Relaxed structures: Fd-3m C(111) on I-42d ZnCN2(110)

12 cells of C(111) on 2 of ZnCN2(110), with [2-31] along [1-1-1]; the film is strained by +2.9% and −1.0% in the plane and +0.0% along its normal. The learned potential PET-MAD placed the film on the substrate, for up to three pairs of terminations. DFT then relaxed up to 6 Å on each side of the interface, with the rest of the substrate held and the rest of the film rigid, and the same atoms of each slab alone.

The interface (C192H12N48Zn24), relaxed in r2SCAN+rVV10:
276
Lattice="-2.7246 6.1467 0 -8.1738 -6.1467 0 0 0 44.8" pbc="T T F"
N -7.197 1.43 6.519
N -1.748 1.429 6.519
C -8.826 -4.321 6.747
C -6.102 1.826 6.747
N -7.667 -3.891 6.955
N -4.942 2.255 6.955
Zn -7.572 -2.035 7.335
N -9.108 -0.874 7.271
N -3.658 -0.874 7.271
Zn -4.847 4.112 7.335
Zn -8.857 1.153 7.394
Zn -3.408 1.153 7.394
C -10.229 -1.209 7.624
C -4.779 -1.209 7.624
N -5.885 -1.469 8.061
N -3.16 4.678 8.061
N -8.655 1.418 9.449
N -3.206 1.418 9.449
C -7.538 1.138 9.844
C -2.088 1.138 9.844
Zn -6.129 -1.175 10.044
Zn -3.405 4.971 10.044
N -6.417 0.795 10.198
N -0.967 0.795 10.198
N -7.746 -2.3 10.293
N -5.021 3.847 10.293
Zn -7.509 -4.306 10.537
Zn -4.785 1.841 10.537
C -8.853 -1.924 10.654
C -3.404 -1.924 10.654
N -9.956 -1.599 11.056
N -4.506 -1.599 11.056
N -7.245 -4.532 12.525
N -4.52 1.615 12.525
C -6.13 -4.198 12.91
C -3.406 1.948 12.91
Zn -4.768 -1.816 13.042
Zn -2.043 4.331 13.042
N -7.74 2.333 13.243
N -2.291 2.333 13.243
N -6.378 -0.74 13.399
N -3.654 5.407 13.399
Zn -6.13 1.258 13.601
Zn -0.681 1.258 13.601
C -7.493 -1.125 13.733
C -2.043 -1.125 13.733
N -8.607 -1.459 14.118
N -3.158 -1.459 14.118
N -8.607 -4.688 15.598
N -5.883 1.459 15.598
C -7.493 -5.022 15.983
C -4.768 1.125 15.983
Zn -8.855 -1.258 16.115
Zn -3.406 -1.258 16.115
N -9.103 0.74 16.317
N -3.654 0.74 16.317
N -5.016 -2.333 16.472
N -2.291 3.813 16.472
Zn -7.493 1.816 16.674
Zn -2.043 1.816 16.674
C -6.13 -1.948 16.806
C -3.406 4.198 16.806
N -7.245 -1.615 17.191
N -4.52 4.532 17.191
N -7.083 1.473 18.574
N -1.796 1.535 18.678
C -8.822 -4.267 18.916
C -5.993 1.805 19.018
N -7.674 -3.877 19.073
Zn -7.525 -1.871 19.192
Zn -4.844 4.237 19.247
N -9.22 -0.845 19.346
Zn -8.846 1.1 19.287
N -4.902 2.187 19.421
N -3.825 -0.836 19.493
C -10.297 -1.164 19.828
C -4.933 -1.071 19.948
Zn -3.241 1.095 19.927
N -3.2 4.7 20.334
N -6.066 -1.252 20.418
N -8.629 1.542 21.22
N -5.401 3.861 21.745
N -8.484 -2.753 21.78
N -3.185 1.242 21.9
C -7.864 1.194 22.065
Zn -7.61 -4.443 22.377
C -3.701 -2.307 22.36
C -8.906 -1.805 22.382
Zn -6.41 -1.341 22.412
Zn -3.499 4.636 22.354
Zn -4.93 1.872 22.511
N -9.411 -0.777 22.913
N -7.01 0.807 22.898
C -2.431 1.077 22.923
N -4.787 -2.455 22.966
N -1.1 0.543 22.973
C -6.856 -4.263 24.352
C -4.773 -2.67 24.418
C -7.039 -1.673 24.399
C -9.341 -0.686 24.388
C -0.756 0.389 24.427
C -7.248 0.873 24.384
C -2.9 1.363 24.399
C -5.225 2.376 24.431
C -3.22 3.948 24.36
C -5.016 -0.142 24.541
C -2.742 -1.195 24.63
C -9.094 -3.213 24.686
C -7.655 -3.046 24.786
C -3.577 -0.013 24.837
C -8.129 2.071 24.842
C -9.956 -2.036 24.912
C -7.88 -0.505 24.884
C -10.174 0.536 24.874
C -3.787 2.576 24.865
C -6.051 3.592 24.922
C -4.041 5.133 24.937
C -5.621 -1.499 24.956
C -5.822 1.047 24.955
C -1.522 1.567 25.012
C -8.117 2.062 26.444
C -7.686 -3.058 26.504
C -9.944 -2.03 26.504
C -5.623 -1.526 26.491
C -7.895 -0.484 26.458
C -3.58 -0.006 26.506
C -10.171 0.522 26.456
C -5.857 1.035 26.494
C -1.538 1.55 26.53
C -3.787 2.567 26.456
C -6.07 3.584 26.492
C -4.025 5.137 26.501
C -8.271 -4.426 26.993
C -6.228 -2.892 26.968
C -8.502 -1.856 26.978
C -4.181 -1.365 26.994
C -6.457 -0.33 26.997
C -2.14 0.177 27
C -8.731 0.701 26.969
C -4.41 1.208 26.98
C -6.683 2.229 26.991
C -2.369 2.747 27.008
C -4.627 3.762 26.988
C -2.595 5.311 26.995
C -8.27 -4.425 28.534
C -6.226 -2.888 28.534
C -8.497 -1.864 28.534
C -4.183 -1.352 28.534
C -6.453 -0.327 28.534
C -2.139 0.185 28.534
C -8.724 0.697 28.534
C -4.41 1.209 28.534
C -6.68 2.234 28.534
C -2.366 2.746 28.534
C -4.637 3.771 28.534
C -2.593 5.307 28.534
C -6.832 -4.256 29.048
C -9.102 -3.231 29.048
C -4.788 -2.719 29.048
C -7.059 -1.695 29.048
C -2.745 -1.182 29.048
C -9.329 -0.67 29.048
C -5.016 -0.158 29.048
C -0.701 0.354 29.048
C -7.286 0.866 29.048
C -2.972 1.379 29.048
C -5.242 2.403 29.048
C -3.199 3.94 29.048
C -6.832 -4.254 30.589
C -9.102 -3.23 30.589
C -4.788 -2.718 30.589
C -7.059 -1.693 30.589
C -2.745 -1.181 30.589
C -9.329 -0.669 30.589
C -5.015 -0.157 30.589
C -0.701 0.356 30.589
C -7.286 0.868 30.589
C -2.972 1.38 30.589
C -5.242 2.405 30.589
C -3.199 3.941 30.589
C -7.664 -3.061 31.103
C -9.935 -2.036 31.103
C -5.621 -1.524 31.103
C -7.891 -0.499 31.103
C -3.578 0.013 31.103
C -10.162 0.525 31.103
C -5.848 1.037 31.103
C -1.534 1.55 31.103
C -8.118 2.062 31.103
C -3.804 2.574 31.103
C -6.075 3.598 31.103
C -4.032 5.135 31.103
C -7.664 -3.059 32.644
C -9.935 -2.035 32.644
C -5.621 -1.522 32.644
C -7.891 -0.498 32.644
C -3.577 0.014 32.644
C -10.162 0.526 32.644
C -5.848 1.039 32.644
C -1.534 1.551 32.644
C -8.118 2.063 32.644
C -3.804 2.575 32.644
C -6.075 3.6 32.644
C -4.031 5.136 32.644
C -8.27 -4.426 33.158
C -6.226 -2.89 33.158
C -8.497 -1.865 33.158
C -4.183 -1.353 33.158
C -6.453 -0.329 33.158
C -2.139 0.184 33.158
C -8.724 0.696 33.158
C -4.41 1.208 33.158
C -6.681 2.232 33.158
C -2.367 2.745 33.158
C -4.637 3.769 33.158
C -2.594 5.306 33.158
C -8.266 -4.422 34.694
C -6.222 -2.886 34.694
C -8.493 -1.861 34.694
C -4.179 -1.349 34.694
C -6.449 -0.324 34.694
C -2.135 0.188 34.694
C -8.72 0.7 34.694
C -4.406 1.212 34.694
C -6.676 2.237 34.694
C -2.363 2.749 34.694
C -4.633 3.773 34.694
C -2.59 5.31 34.694
C -6.827 -4.252 35.206
C -9.098 -3.227 35.206
C -4.784 -2.715 35.206
C -7.055 -1.69 35.206
C -2.741 -1.178 35.206
C -9.325 -0.666 35.206
C -5.011 -0.154 35.206
C -0.697 0.358 35.206
C -7.282 0.871 35.206
C -2.968 1.383 35.206
C -5.238 2.407 35.206
C -3.195 3.944 35.206
C -6.824 -4.248 36.747
C -9.095 -3.224 36.747
C -4.781 -2.711 36.747
C -7.051 -1.687 36.747
C -2.737 -1.175 36.747
C -9.322 -0.663 36.747
C -5.008 -0.15 36.747
C -0.694 0.362 36.747
C -7.278 0.874 36.747
C -2.964 1.386 36.747
C -5.235 2.411 36.747
C -3.191 3.948 36.747
C -7.655 -3.051 37.23
C -9.925 -2.026 37.23
C -5.611 -1.514 37.23
C -7.882 -0.49 37.23
C -3.568 0.023 37.23
C -10.152 0.535 37.23
C -5.838 1.047 37.23
C -1.525 1.559 37.23
C -8.109 2.072 37.23
C -3.795 2.584 37.23
C -6.066 3.608 37.23
C -4.022 5.145 37.23
H -7.651 -3.047 38.33
H -9.922 -2.023 38.33
H -5.608 -1.511 38.33
H -7.878 -0.486 38.33
H -3.564 0.026 38.33
H -10.149 0.538 38.33
H -5.835 1.05 38.33
H -1.521 1.563 38.33
H -8.105 2.075 38.33
H -3.791 2.587 38.33
H -6.062 3.612 38.33
H -4.019 5.148 38.33

The strained slab of Fd-3m C(111) alone (C168H12), relaxed in r2SCAN+rVV10:
180
Lattice="-2.7246 6.1467 0 -8.1738 -6.1467 0 0 0 28" pbc="T T F"
C -6.822 -4.292 7.185
C -9.092 -3.269 7.185
C -4.778 -2.757 7.187
C -7.048 -1.731 7.186
C -2.736 -1.221 7.185
C -9.321 -0.707 7.185
C -5.007 -0.195 7.185
C -0.693 0.317 7.184
C -7.277 0.828 7.185
C -2.963 1.341 7.185
C -5.231 2.365 7.185
C -3.189 3.904 7.185
C -7.65 -3.092 7.455
C -9.921 -2.068 7.454
C -5.605 -1.556 7.457
C -7.878 -0.532 7.454
C -3.564 -0.02 7.452
C -10.148 0.494 7.453
C -5.835 1.006 7.454
C -1.52 1.518 7.452
C -8.104 2.029 7.454
C -3.789 2.543 7.455
C -6.06 3.565 7.455
C -4.018 5.103 7.454
C -7.626 -3.068 9.138
C -9.898 -2.04 9.137
C -5.587 -1.526 9.14
C -7.857 -0.505 9.137
C -3.542 0.009 9.136
C -10.127 0.52 9.135
C -5.812 1.035 9.136
C -1.498 1.544 9.135
C -8.082 2.055 9.137
C -3.766 2.569 9.137
C -6.037 3.597 9.139
C -3.995 5.133 9.136
C -8.233 -4.431 9.62
C -6.187 -2.895 9.62
C -8.458 -1.871 9.62
C -4.146 -1.355 9.62
C -6.418 -0.329 9.62
C -2.103 0.181 9.621
C -8.688 0.692 9.621
C -4.372 1.205 9.621
C -6.643 2.232 9.62
C -2.326 2.741 9.62
C -4.596 3.766 9.62
C -2.556 5.302 9.62
C -8.232 -4.426 11.175
C -6.189 -2.889 11.175
C -8.46 -1.865 11.175
C -4.146 -1.353 11.175
C -6.416 -0.328 11.175
C -2.102 0.184 11.175
C -8.687 0.696 11.175
C -4.373 1.209 11.175
C -6.643 2.233 11.175
C -2.329 2.745 11.175
C -4.6 3.77 11.175
C -2.556 5.306 11.175
C -6.795 -4.257 11.689
C -9.065 -3.232 11.689
C -4.751 -2.72 11.689
C -7.022 -1.695 11.689
C -2.708 -1.183 11.689
C -9.292 -0.671 11.689
C -4.978 -0.159 11.689
C -0.664 0.354 11.689
C -7.249 0.866 11.689
C -2.935 1.378 11.689
C -5.205 2.402 11.689
C -3.162 3.939 11.689
C -6.794 -4.255 13.23
C -9.065 -3.231 13.23
C -4.751 -2.718 13.23
C -7.021 -1.694 13.23
C -2.708 -1.182 13.23
C -9.292 -0.67 13.23
C -4.978 -0.157 13.23
C -0.664 0.355 13.23
C -7.249 0.867 13.23
C -2.935 1.379 13.23
C -5.205 2.404 13.23
C -3.162 3.941 13.23
C -7.627 -3.061 13.744
C -9.898 -2.037 13.744
C -5.584 -1.525 13.744
C -7.854 -0.5 13.744
C -3.54 0.012 13.744
C -10.125 0.524 13.744
C -5.811 1.036 13.744
C -1.497 1.549 13.744
C -8.081 2.061 13.744
C -3.767 2.573 13.744
C -6.038 3.598 13.744
C -3.994 5.134 13.744
C -7.627 -3.06 15.285
C -9.897 -2.036 15.285
C -5.583 -1.523 15.285
C -7.854 -0.499 15.285
C -3.54 0.013 15.285
C -10.124 0.526 15.285
C -5.811 1.038 15.285
C -1.497 1.55 15.285
C -8.081 2.062 15.285
C -3.767 2.575 15.285
C -6.038 3.599 15.285
C -3.994 5.136 15.285
C -8.233 -4.427 15.799
C -6.189 -2.891 15.799
C -8.46 -1.866 15.799
C -4.146 -1.354 15.799
C -6.416 -0.33 15.799
C -2.102 0.183 15.799
C -8.687 0.695 15.799
C -4.373 1.207 15.799
C -6.643 2.232 15.799
C -2.329 2.744 15.799
C -4.6 3.768 15.799
C -2.556 5.305 15.799
C -8.229 -4.423 17.335
C -6.185 -2.886 17.335
C -8.456 -1.862 17.335
C -4.142 -1.35 17.335
C -6.412 -0.325 17.335
C -2.098 0.187 17.335
C -8.683 0.699 17.335
C -4.369 1.212 17.335
C -6.639 2.236 17.335
C -2.325 2.748 17.335
C -4.596 3.773 17.335
C -2.552 5.309 17.335
C -6.79 -4.252 17.847
C -9.061 -3.228 17.847
C -4.747 -2.716 17.847
C -7.017 -1.691 17.847
C -2.703 -1.179 17.847
C -9.288 -0.667 17.847
C -4.974 -0.155 17.847
C -0.66 0.358 17.847
C -7.244 0.87 17.847
C -2.93 1.382 17.847
C -5.201 2.407 17.847
C -3.158 3.943 17.847
C -6.787 -4.249 19.388
C -9.057 -3.224 19.388
C -4.744 -2.712 19.388
C -7.014 -1.688 19.388
C -2.7 -1.175 19.388
C -9.285 -0.663 19.388
C -4.971 -0.151 19.388
C -0.657 0.361 19.388
C -7.241 0.873 19.388
C -2.927 1.386 19.388
C -5.198 2.41 19.388
C -3.154 3.947 19.388
C -7.618 -3.051 19.871
C -9.888 -2.027 19.871
C -5.574 -1.515 19.871
C -7.845 -0.49 19.871
C -3.531 0.022 19.871
C -10.115 0.534 19.871
C -5.801 1.046 19.871
C -1.487 1.559 19.871
C -8.072 2.071 19.871
C -3.758 2.583 19.871
C -6.028 3.607 19.871
C -3.985 5.144 19.871
H -7.614 -3.048 20.971
H -9.884 -2.024 20.971
H -5.571 -1.512 20.971
H -7.841 -0.487 20.971
H -3.527 0.025 20.971
H -10.112 0.537 20.971
H -5.798 1.05 20.971
H -1.484 1.562 20.971
H -8.068 2.074 20.971
H -3.754 2.586 20.971
H -6.025 3.611 20.971
H -3.981 5.147 20.971
